Relaxed structures from a DFT study of an adlayer of iPr-amd on Al/Co-terminated CoAl(110)

They can include metastable forms and reference structures, such as a clean host or a free molecule. Learned potentials proposed many of the starting structures, and made any amorphous part.

A slab (Al56C24Co56H51N6), relaxed in rev-vdW-DF2 with the first 56 atoms held:
193
Lattice="13.9062 0 0 -4.6354 11.472 0 0 0 27.5" pbc="T T F"
Al 0 0 6
Al 6.953 0 6
Co 4.635 0.819 6
Co 11.589 0.819 6
Al 2.318 1.639 6
Al 9.271 1.639 6
Co 0 2.458 6
Co 6.953 2.458 6
Al 4.635 3.278 6
Al 11.589 3.278 6
Co 2.318 4.097 6
Co 9.271 4.097 6
Al 0 4.917 6
Al 6.953 4.917 6
Co -2.318 5.736 6
Co 4.635 5.736 6
Al 2.318 6.555 6
Al 9.271 6.555 6
Co 0 7.375 6
Co 6.953 7.375 6
Al -2.318 8.194 6
Al 4.635 8.194 6
Co 2.318 9.014 6
Co 9.271 9.014 6
Al 0 9.833 6
Al 6.953 9.833 6
Co -2.318 10.653 6
Co 4.635 10.653 6
Al 3.477 0 8.007
Al 10.43 0 8.007
Co 1.159 0.819 8.007
Co 8.112 0.819 8.007
Al 5.794 1.639 8.007
Al 12.747 1.639 8.007
Co 3.477 2.458 8.007
Co 10.43 2.458 8.007
Al 1.159 3.278 8.007
Al 8.112 3.278 8.007
Co -1.159 4.097 8.007
Co 5.794 4.097 8.007
Al 3.477 4.917 8.007
Al 10.43 4.917 8.007
Co 1.159 5.736 8.007
Co 8.112 5.736 8.007
Al -1.159 6.555 8.007
Al 5.794 6.555 8.007
Co 3.477 7.375 8.007
Co 10.43 7.375 8.007
Al 1.159 8.194 8.007
Al 8.112 8.194 8.007
Co -1.159 9.014 8.007
Co 5.794 9.014 8.007
Al -3.477 9.833 8.007
Al 3.477 9.833 8.007
Co 1.159 10.653 8.007
Co 8.112 10.653 8.007
Co 9.271 4.091 9.942
Co 4.629 5.739 9.942
Al 13.903 0 10.017
Co 4.66 0.811 10.021
Co 11.582 0.809 10.017
Al 2.324 1.63 9.995
Al 9.272 1.636 9.995
Co 6.943 2.437 10.007
Co 0.006 2.493 10.031
Al 4.643 3.272 9.969
Al 11.596 3.283 10.005
Co 2.301 4.092 9.996
Al 6.96 4.911 9.965
Co -2.297 5.741 10.015
Al 2.312 6.551 10.003
Al 9.268 6.57 9.985
Co 0.004 7.359 10.018
Co 6.951 7.392 10.019
Al -2.331 8.195 10.006
Al 4.63 8.196 10.008
Co 2.308 9.032 10.007
Co 9.247 9.033 10.01
Al 0.004 9.838 10.032
Co -2.313 10.644 9.995
Al -0.004 4.922 10.069
Al 6.945 9.821 10.062
Co 4.661 10.637 10.056
Al 2.307 11.467 10.065
Co 1.169 0.814 11.924
Co 8.167 0.824 11.934
Co 3.542 2.451 11.87
Co 10.424 2.474 11.907
Co 5.816 4.082 11.869
Co 8.105 5.732 11.88
Co 3.479 7.352 11.913
Co 10.399 7.373 11.917
Co -1.179 8.984 11.925
Al 12.772 1.668 12.022
Al 8.128 3.298 12.018
Al 3.532 4.896 11.979
Al 10.368 4.923 11.953
Co 1.175 5.719 12.017
Al 5.792 6.485 11.97
Co 8.093 10.597 11.999
Al 3.457 0.041 12.068
Co -1.191 4.138 12.101
Al 1.179 8.144 12.056
Co 5.778 8.947 12.088
Al -3.495 9.822 12.098
Al 3.461 9.836 12.086
Co 1.108 10.593 12.103
Al 10.457 0.092 12.241
Al 1.254 3.216 12.158
Al -1.165 6.588 12.233
Al 5.839 1.66 12.317
Al 8.122 8.149 12.295
N 1.053 4.495 13.648
H -0.751 9.222 13.731
N 6.968 10.826 13.675
N -1.274 5.284 13.787
N 6.778 8.405 13.809
C 6.147 9.658 13.908
C -0.341 4.263 13.957
N 0.454 10.875 14.009
H 10.837 6.21 14.144
H 3.022 4.654 14.219
N 6.11 1.451 14.26
H 7.104 3.229 14.27
H 13.023 0.641 14.395
H 10.421 3.617 14.362
H 7.924 5.873 14.372
H 5.463 5.687 14.469
H 4.444 7.13 14.623
C -0.343 9.784 14.624
C 11.482 5.513 14.731
C 5.544 0.379 14.817
H 8.784 1.648 14.76
H 12.283 2.783 14.812
C 2.062 4.525 14.766
H 4.232 9.078 14.763
H 9.205 9.786 14.804
H 4.563 10.822 14.789
H 0.091 2.373 14.856
H 2.314 2.352 14.912
H 0.387 7.762 14.931
C 5.018 9.83 14.915
H -2.111 11.036 14.892
C 7.713 11.373 14.856
C 6.823 2.477 15.04
C -0.627 3.191 14.974
C 5.327 6.621 15.037
C 6.59 7.483 14.987
H 2.049 6.651 15.096
C 10.585 4.354 15.168
C 7.831 6.622 15.181
H 8.747 7.233 15.184
H 1.606 9.006 15.223
H 10.785 1.32 15.411
H 9.602 4.769 15.432
C 0.541 8.762 15.355
H -2.312 9.342 15.37
C -1.609 10.189 15.389
H 5.096 3.676 15.519
C 8.605 10.34 15.541
C 8.141 1.95 15.604
C 2.263 3.233 15.574
C 1.908 5.731 15.676
H -1.433 7.208 15.671
C 11.492 0.633 15.894
H 6.545 8.165 15.851
C 5.986 3.289 16.032
H -0.562 3.567 16.012
C -1.953 6.29 15.959
H 5.36 9.747 15.963
H 3.226 3.314 16.097
H 10.973 3.831 16.053
H 7.757 6.09 16.145
H 5.114 6.347 16.084
H 8.019 9.619 16.132
H 8.658 2.736 16.174
H 0.915 5.757 16.15
H 9.293 10.852 16.233
C 5.386 0.284 16.318
H 8.023 1.078 16.263
H 1.497 3.073 16.343
H 6.581 4.151 16.368
H 0.323 8.7 16.433
H -1.432 10.449 16.441
H 12.153 1.222 16.549
H 2.663 5.702 16.478
H 6.291 11.422 16.54
H 4.469 0.805 16.637
H -1.283 5.684 16.59
H 11.078 6.565 16.569
H 0.697 10.724 16.665
H 6.226 0.761 16.826
H 5.668 2.739 16.926

A slab (Al56C24Co56H51N6), relaxed in rev-vdW-DF2 with the first 56 atoms held:
193
Lattice="13.9062 0 0 -4.6354 11.472 0 0 0 27.5" pbc="T T F"
Al 0 0 6
Al 6.953 0 6
Co 4.635 0.819 6
Co 11.589 0.819 6
Al 2.318 1.639 6
Al 9.271 1.639 6
Co 0 2.458 6
Co 6.953 2.458 6
Al 4.635 3.278 6
Al 11.589 3.278 6
Co 2.318 4.097 6
Co 9.271 4.097 6
Al 0 4.917 6
Al 6.953 4.917 6
Co -2.318 5.736 6
Co 4.635 5.736 6
Al 2.318 6.555 6
Al 9.271 6.555 6
Co 0 7.375 6
Co 6.953 7.375 6
Al -2.318 8.194 6
Al 4.635 8.194 6
Co 2.318 9.014 6
Co 9.271 9.014 6
Al 0 9.833 6
Al 6.953 9.833 6
Co -2.318 10.653 6
Co 4.635 10.653 6
Al 3.477 0 8.007
Al 10.43 0 8.007
Co 1.159 0.819 8.007
Co 8.112 0.819 8.007
Al 5.794 1.639 8.007
Al 12.747 1.639 8.007
Co 3.477 2.458 8.007
Co 10.43 2.458 8.007
Al 1.159 3.278 8.007
Al 8.112 3.278 8.007
Co -1.159 4.097 8.007
Co 5.794 4.097 8.007
Al 3.477 4.917 8.007
Al 10.43 4.917 8.007
Co 1.159 5.736 8.007
Co 8.112 5.736 8.007
Al -1.159 6.555 8.007
Al 5.794 6.555 8.007
Co 3.477 7.375 8.007
Co 10.43 7.375 8.007
Al 1.159 8.194 8.007
Al 8.112 8.194 8.007
Co -1.159 9.014 8.007
Co 5.794 9.014 8.007
Al -3.477 9.833 8.007
Al 3.477 9.833 8.007
Co 1.159 10.653 8.007
Co 8.112 10.653 8.007
Co 0.003 2.447 9.938
Co 11.574 0.809 10.002
Al 2.319 1.632 10.008
Al 9.275 1.656 10
Co 6.939 2.454 10.011
Al 11.587 3.293 9.967
Co 2.347 4.084 10.006
Co 9.283 4.137 9.994
Al 0.01 4.917 9.973
Al 6.953 4.909 10.015
Co 4.638 5.709 9.998
Al 2.33 6.558 9.966
Al 9.278 6.564 10.022
Co -0.021 7.379 9.988
Co 6.938 7.384 9.994
Al 4.636 8.194 10.03
Co 2.324 9.018 9.964
Co 9.256 9.026 10.026
Al -0.018 9.829 10.027
Co -2.318 10.639 10.009
Co 4.655 10.645 10.009
Al 2.321 11.47 9.999
Al 9.245 11.467 10.038
Co 4.625 0.839 10.052
Al 4.627 3.268 10.064
Co -2.32 5.757 10.055
Al -2.334 8.186 10.065
Al 6.928 9.841 10.064
Co 8.143 0.812 11.909
Co 1.149 0.857 11.931
Co 10.472 2.548 11.91
Co -1.176 4.095 11.876
Co 1.237 5.745 11.856
Co 8.113 5.748 11.936
Co 3.439 7.337 11.919
Co 1.166 10.645 11.925
Al 12.755 1.689 11.959
Al 1.093 3.316 11.957
Al 8.181 3.282 12
Co 5.775 4.075 12.003
Al 5.756 6.506 12.016
Al 1.175 8.211 11.975
Al 8.047 8.218 12.025
Co -1.253 9.001 12.048
Al 3.467 9.851 12.046
Co 3.415 2.457 12.097
Al -1.009 6.468 12.104
Co 10.281 7.506 12.14
Co 5.771 8.955 12.11
Al -3.561 9.936 12.075
Co 7.988 10.622 12.115
Al -1.165 11.447 12.094
Al 10.413 0.117 12.171
Al 5.87 1.586 12.162
Al 3.488 4.916 12.271
Al 10.528 5.012 12.266
N 5.637 2.849 13.648
N -1.293 7.691 13.592
N 3.315 3.569 13.795
N 10.54 6.427 13.831
C 4.25 2.546 13.946
H 7.818 5.688 13.852
C -2.693 7.667 13.903
N 6.998 11.073 13.916
H 13.045 1.085 14.043
H 3.138 7.693 14.147
N 5.763 9.09 14.082
H 1.544 4.53 14.171
H 0.633 7.367 14.236
H 7.451 3.539 14.33
H 1.115 1.964 14.419
H 5.353 7.123 14.463
H 7.948 7.388 14.481
H 7.47 1.043 14.63
C 6.148 10.24 14.61
H 10.681 2.031 14.655
H 9.632 3.948 14.695
C 8.172 6.336 14.707
C -0.321 7.658 14.733
H -2.709 9.66 14.686
H 0.139 9.772 14.671
H 4.77 0.641 14.78
C 12.342 0.625 14.762
H 3.035 0.976 14.828
C 6.587 3.031 14.797
C 2.197 3.838 14.752
C -3.163 8.687 14.926
H 9.653 8.804 14.903
C 4.024 1.429 14.951
C 9.636 6.113 14.983
C 5.126 8.077 14.975
C 3.596 8.161 15.045
H 3.226 9.196 15.088
C 1.309 2.691 15.227
H -0.728 5.571 15.174
C 11.527 1.797 15.32
H 12.173 2.687 15.324
H 9.455 10.936 15.287
C 7.148 1.746 15.418
H 5.612 4.869 15.414
C -0.05 8.993 15.428
H 0.341 3.115 15.536
C 9.912 4.69 15.46
H 9.648 0.278 15.552
H 3.36 5.456 15.625
H 7.562 6.033 15.567
H 10.979 4.557 15.679
C -0.649 6.531 15.711
H 9.92 6.777 15.813
C 5.452 10.787 15.84
C 8.623 11.439 15.797
C 6.041 3.964 15.868
H 3.217 7.619 15.927
H 4.124 1.771 15.998
H 8.032 2.008 16.025
C 2.714 4.632 15.951
H -2.862 8.43 15.958
H 6.433 1.235 16.078
H 1.735 2.158 16.088
H 0.852 8.896 16.054
H -0.873 9.32 16.078
H 4.626 10.15 16.149
H -1.594 6.705 16.247
H 11.16 1.644 16.345
H 9.335 4.48 16.376
C 5.753 7.947 16.381
H 6.826 8.187 16.371
H 8.104 10.695 16.418
H -0.23 0.732 16.468
H 5.265 3.474 16.47
H 1.86 5.052 16.502
H 0.147 6.453 16.466
H 3.277 3.993 16.647
H 6.846 4.255 16.561
H 5.643 6.904 16.716
H 6.106 10.957 16.705
H 5.27 8.574 17.14

A slab (Al56C32Co56H68N8), relaxed in rev-vdW-DF2 with the first 56 atoms held:
220
Lattice="13.9062 0 0 -4.6354 11.472 0 0 0 27.5" pbc="T T F"
Al 0 0 6
Al 6.953 0 6
Co 4.635 0.819 6
Co 11.589 0.819 6
Al 2.318 1.639 6
Al 9.271 1.639 6
Co 0 2.458 6
Co 6.953 2.458 6
Al 4.635 3.278 6
Al 11.589 3.278 6
Co 2.318 4.097 6
Co 9.271 4.097 6
Al 0 4.917 6
Al 6.953 4.917 6
Co -2.318 5.736 6
Co 4.635 5.736 6
Al 2.318 6.555 6
Al 9.271 6.555 6
Co 0 7.375 6
Co 6.953 7.375 6
Al -2.318 8.194 6
Al 4.635 8.194 6
Co 2.318 9.014 6
Co 9.271 9.014 6
Al 0 9.833 6
Al 6.953 9.833 6
Co -2.318 10.653 6
Co 4.635 10.653 6
Al 3.477 0 8.007
Al 10.43 0 8.007
Co 1.159 0.819 8.007
Co 8.112 0.819 8.007
Al 5.794 1.639 8.007
Al 12.747 1.639 8.007
Co 3.477 2.458 8.007
Co 10.43 2.458 8.007
Al 1.159 3.278 8.007
Al 8.112 3.278 8.007
Co -1.159 4.097 8.007
Co 5.794 4.097 8.007
Al 3.477 4.917 8.007
Al 10.43 4.917 8.007
Co 1.159 5.736 8.007
Co 8.112 5.736 8.007
Al -1.159 6.555 8.007
Al 5.794 6.555 8.007
Co 3.477 7.375 8.007
Co 10.43 7.375 8.007
Al 1.159 8.194 8.007
Al 8.112 8.194 8.007
Co -1.159 9.014 8.007
Co 5.794 9.014 8.007
Al -3.477 9.833 8.007
Al 3.477 9.833 8.007
Co 1.159 10.653 8.007
Co 8.112 10.653 8.007
Co -2.303 10.646 9.948
Al 13.893 0.021 10.018
Co 4.646 0.817 9.979
Co 11.605 0.816 9.993
Al 2.301 1.654 9.985
Co -0.003 2.461 9.996
Co 6.965 2.457 10.024
Al 4.651 3.289 10.044
Al 11.604 3.262 9.984
Co 2.311 4.125 10.009
Co 9.266 4.096 9.991
Co 4.633 5.732 9.999
Co 11.586 5.73 9.979
Al 9.271 6.529 10.035
Co 0.007 7.365 9.998
Co 6.946 7.361 9.968
Al -2.31 8.182 10.016
Al 4.619 8.187 10.022
Co 2.312 9.019 9.985
Co 9.279 9.004 9.967
Al 0.003 9.849 10.034
Al 6.95 9.845 10.002
Co 4.62 10.652 10
Al 6.943 0.007 10.068
Al 9.271 1.624 10.062
Al 0.019 4.902 10.075
Al 6.972 4.905 10.062
Al 2.322 6.55 10.077
Co 1.144 0.852 11.915
Co 3.424 2.442 11.908
Co 10.576 2.446 11.937
Al 8.093 8.181 11.896
Al -3.453 9.879 11.919
Al 3.436 0.043 11.984
Al 10.452 0.031 11.986
Al 5.746 1.676 12.023
Co -1.199 3.95 11.961
Al 3.503 4.867 12.039
Al 10.455 4.851 12.038
Al -1.142 6.461 11.979
Al 5.784 6.551 11.953
Co 10.433 7.349 11.982
Al 1.161 8.232 11.956
Co -1.158 9.006 11.984
Co 5.79 9.004 11.966
Al 3.463 9.815 11.986
Co 8.12 10.639 11.979
Al 8.21 3.206 12.051
Al 1.126 3.28 12.117
Co 5.906 4.14 12.147
Co 8.122 5.722 12.139
Co 3.502 7.369 12.128
Co 1.144 10.669 12.143
Co 8.024 0.745 12.185
Co 1.243 5.817 12.237
Al 12.773 1.545 12.87
H 5.557 9.451 13.543
H 10.596 6.721 13.641
H -1.515 9.494 13.606
H 7.73 10.432 13.765
H 9.49 8.218 13.862
H 4.68 2.89 14.114
N 6.066 4.376 14.092
N 7.951 5.788 14.113
N 3.34 7.554 14.097
N 1.135 10.864 14.118
N 7.879 0.437 14.156
H 9.861 0.924 14.163
N 1.347 6.298 14.166
H -1.309 6.54 14.232
H 6.155 7.707 14.195
H -0.092 8.387 14.182
H 9.505 10.266 14.224
C 9.946 7.346 14.338
C 5.602 8.639 14.367
C -0.76 9.215 14.424
H 3.674 5.313 14.52
H 3.779 1.002 14.609
H 8.457 3.007 14.593
C 8.476 10.305 14.618
H 0.442 4.58 14.695
C 2.187 7.2 14.7
N 12.909 1.215 14.816
C 6.926 5.165 14.751
C 2.166 11.423 14.797
C 9.067 0.932 14.93
H 1.478 2.218 14.918
H -0.731 3.236 14.885
C 5.017 3.632 14.858
C 4.219 8.403 14.94
C -0.04 10.45 14.936
H -2.094 11.262 14.906
C 8.925 6.456 15.02
H 3.737 9.397 14.998
H 2.889 3.836 15.126
C 0.446 5.585 15.134
H 10.656 7.729 15.082
H 6.181 9.212 15.105
H 8.239 9.36 15.112
C 3.559 0.098 15.193
C 3.789 4.458 15.197
H 10.309 4.822 15.229
C -0.999 6.062 15.171
H -1.446 8.866 15.215
C 8.97 2.392 15.347
H -1.661 5.204 15.323
C 13.026 0.037 15.506
H 9.989 2.782 15.457
C -0.577 2.401 15.592
H 8.373 7.145 15.687
H 2.033 8.999 15.792
C 0.927 2.252 15.873
H 6.443 2.365 15.864
C 9.705 5.463 15.885
C 1.742 7.957 15.936
H 0.334 10.129 15.916
H -1.179 6.78 15.987
H 0.656 7.924 16.029
H 4.792 10.52 16.037
C 9.637 0.117 16.107
H 10.727 0.243 16.114
C 5.474 2.824 16.065
H 4.739 2.031 16.231
H 3.838 4.853 16.223
C 6.712 5.392 16.237
C 6.761 0.008 16.322
H 3.518 0.37 16.259
H 8.457 2.523 16.314
H 1.097 1.31 16.408
C 4.47 7.881 16.387
H 10.144 9.196 16.373
H 1.337 3.053 16.494
H 9.071 4.815 16.493
H 5.649 5.393 16.47
H 4.038 6.888 16.543
C 0.884 5.423 16.606
H 10.379 6.006 16.564
H 7.115 6.351 16.572
H 5.543 7.803 16.585
H 5.754 0.187 16.703
H 7.385 0.814 16.702
H 1.952 5.219 16.729
N 13.14 0.02 16.801
H 11.512 2.212 16.807
C 12.485 2.716 16.849
H 7.186 4.614 16.848
H 7.529 8.737 16.845
H 2.496 10.549 16.778
H 12.293 3.798 16.931
H 2.166 7.618 16.883
H 5.532 3.391 17.001
H 0.328 4.577 17.02
H 9.279 0.46 17.089
H 4.059 8.56 17.147
H 0.615 6.281 17.231
C -3.77 9.678 17.36
H -2.962 10.424 17.379
C 8.787 10.351 17.651
H -0.925 2.373 17.765
C 7.645 9.33 17.764
H 6.693 9.843 17.96
H -3.546 8.908 18.117
H 7.838 8.626 18.59
H 8.885 10.784 18.667

A slab (Al56C32Co56H68N8), relaxed in rev-vdW-DF2 with the first 56 atoms held:
220
Lattice="13.9062 0 0 -4.6354 11.472 0 0 0 27.5" pbc="T T F"
Al 0 0 6
Al 6.953 0 6
Co 4.635 0.819 6
Co 11.589 0.819 6
Al 2.318 1.639 6
Al 9.271 1.639 6
Co 0 2.458 6
Co 6.953 2.458 6
Al 4.635 3.278 6
Al 11.589 3.278 6
Co 2.318 4.097 6
Co 9.271 4.097 6
Al 0 4.917 6
Al 6.953 4.917 6
Co -2.318 5.736 6
Co 4.635 5.736 6
Al 2.318 6.555 6
Al 9.271 6.555 6
Co 0 7.375 6
Co 6.953 7.375 6
Al -2.318 8.194 6
Al 4.635 8.194 6
Co 2.318 9.014 6
Co 9.271 9.014 6
Al 0 9.833 6
Al 6.953 9.833 6
Co -2.318 10.653 6
Co 4.635 10.653 6
Al 3.477 0 8.007
Al 10.43 0 8.007
Co 1.159 0.819 8.007
Co 8.112 0.819 8.007
Al 5.794 1.639 8.007
Al 12.747 1.639 8.007
Co 3.477 2.458 8.007
Co 10.43 2.458 8.007
Al 1.159 3.278 8.007
Al 8.112 3.278 8.007
Co -1.159 4.097 8.007
Co 5.794 4.097 8.007
Al 3.477 4.917 8.007
Al 10.43 4.917 8.007
Co 1.159 5.736 8.007
Co 8.112 5.736 8.007
Al -1.159 6.555 8.007
Al 5.794 6.555 8.007
Co 3.477 7.375 8.007
Co 10.43 7.375 8.007
Al 1.159 8.194 8.007
Al 8.112 8.194 8.007
Co -1.159 9.014 8.007
Co 5.794 9.014 8.007
Al -3.477 9.833 8.007
Al 3.477 9.833 8.007
Co 1.159 10.653 8.007
Co 8.112 10.653 8.007
Al 0.007 0.016 10.042
Co 4.645 0.82 9.991
Co 11.622 0.815 9.984
Al 2.299 1.644 10.032
Al 9.27 1.63 10.042
Co -0.002 2.449 10.022
Co 6.964 2.457 10.021
Al 4.654 3.288 10.044
Al 11.599 3.272 9.987
Co 2.32 4.121 9.999
Co 9.269 4.098 9.995
Co 4.633 5.731 10.003
Co 11.586 5.737 9.981
Al 9.272 6.525 10.027
Co 0.007 7.371 9.998
Co 6.935 7.35 9.961
Al -2.31 8.186 10.012
Al 4.612 8.177 10.018
Co 2.305 9.017 9.972
Co 9.275 9.003 9.964
Al 6.939 9.827 9.979
Al 0.004 9.855 10.033
Co -2.311 10.667 9.987
Co 4.618 10.652 9.984
Al 6.944 0.012 10.059
Al 0.019 4.92 10.058
Al 6.975 4.905 10.059
Al 2.318 6.549 10.082
Al 10.445 0.043 11.916
Co 3.461 2.463 11.935
Co 10.533 2.455 11.925
Co -1.175 4.019 11.93
Al 8.087 8.134 11.879
Al 1.167 8.225 11.95
Co 5.781 8.978 11.948
Al -3.448 9.813 11.948
Al 3.451 9.808 11.93
Co 8.098 10.553 11.924
Al 3.462 0.038 12.015
Al 5.779 1.666 12.025
Al 8.203 3.206 12.043
Al 1.167 3.307 12.02
Al 3.505 4.898 12.039
Al -1.149 6.485 11.997
Al 5.787 6.544 11.98
Co 10.438 7.337 11.971
Co -1.135 9.003 11.985
Co 1.138 0.745 12.104
Co 5.918 4.132 12.13
Al 10.461 4.86 12.071
Co 8.136 5.712 12.141
Co 3.483 7.371 12.14
Co 1.175 10.665 12.137
Co 8.066 0.739 12.182
Al 12.774 1.583 12.313
Co 1.228 5.819 12.281
H 8.143 9.899 13.456
H 5.819 8.418 13.581
H -1.43 9.451 13.595
H 10.537 7.01 13.679
H 4.962 10.14 13.809
N 0.103 1.012 13.937
H 4.478 3.11 14.017
H 9.246 8.368 13.955
H 0.142 3.053 14.094
N 6.097 4.35 14.068
N 7.951 5.792 14.121
N 3.232 7.677 14.106
N 1.275 10.738 14.11
N 7.963 0.421 14.168
H 9.909 1.039 14.22
N 1.312 6.307 14.245
H -0.051 8.244 14.169
C 5.268 9.183 14.247
H -1.483 6.299 14.384
C 9.797 7.529 14.382
C -0.667 9.117 14.392
C 7.994 10.538 14.418
H 7.088 11.15 14.355
H 3.966 0.831 14.498
H 8.579 3.078 14.521
H 2.419 2.265 14.626
H 0.334 4.608 14.724
C 0.29 2.21 14.806
C 4.968 3.716 14.804
C 6.96 5.115 14.755
C 2.145 7.223 14.767
C 2.267 11.347 14.798
C 9.172 11.349 14.778
H 2.947 4.483 14.86
H 4.178 5.727 14.857
C 0.1 10.312 14.918
C 9.094 1.002 14.966
C 8.887 6.503 15.031
C 4.124 8.501 14.959
H 6.03 9.426 14.988
H -1.928 11.166 15.022
H 10.382 4.956 15.144
H 10.459 7.964 15.146
H 7.846 9.712 15.117
C 0.418 5.58 15.215
H -1.378 8.815 15.177
C -0.88 11.46 15.17
H 12.079 2.166 15.271
C 3.935 4.739 15.252
H 5.934 1.915 15.405
C 1.665 2.342 15.426
C 8.885 2.451 15.37
C -1.01 6.079 15.353
H 3.526 9.326 15.371
H 9.841 2.843 15.743
H 8.285 7.107 15.735
H 5.657 7.203 15.732
C -0.874 2.327 15.802
H -1.591 5.273 15.814
C 9.766 5.548 15.837
N -4.016 11.191 15.835
C 5.336 2.702 15.87
H 1.781 3.303 15.925
H 0.464 9.966 15.893
H -1.099 6.96 16.005
C 1.789 7.838 16.11
C 4.795 7.753 16.125
H 2.046 8.896 16.096
C 9.666 0.256 16.199
H 3.824 0.361 16.201
H 10.754 0.419 16.215
H 1.834 1.539 16.15
H 4.406 2.26 16.244
H 8.136 2.554 16.168
H -0.919 3.331 16.239
H 4.853 10.65 16.192
H 3.858 4.798 16.349
C 6.816 5.21 16.27
H 0.715 7.772 16.289
C 2.186 11.444 16.323
H 9.197 4.855 16.457
H 10.428 6.123 16.501
H 13.114 1.608 16.631
H 5.773 5.148 16.574
H 5.793 0.069 16.676
H 7.349 0.854 16.682
H 5.877 3.092 16.738
C 0.904 5.313 16.666
H 7.211 6.143 16.678
H 4.157 7.046 16.659
H 7.352 4.394 16.77
H 1.988 5.224 16.764
H 8.318 8.767 16.82
H 2.634 10.576 16.829
H 5.175 8.488 16.856
H -2.955 8.797 16.901
H 0.467 4.367 17.008
H 2.303 7.4 16.972
H 7.437 10.293 17.142
C 9.63 10.526 17.099
H 9.279 0.65 17.15
H 0.556 6.077 17.372
C 8.346 9.72 17.371
H -2.13 10.293 17.406
C -3.05 9.704 17.518
H -4.321 11.374 17.819
H 8.318 9.472 18.444
H -3.141 9.388 18.567
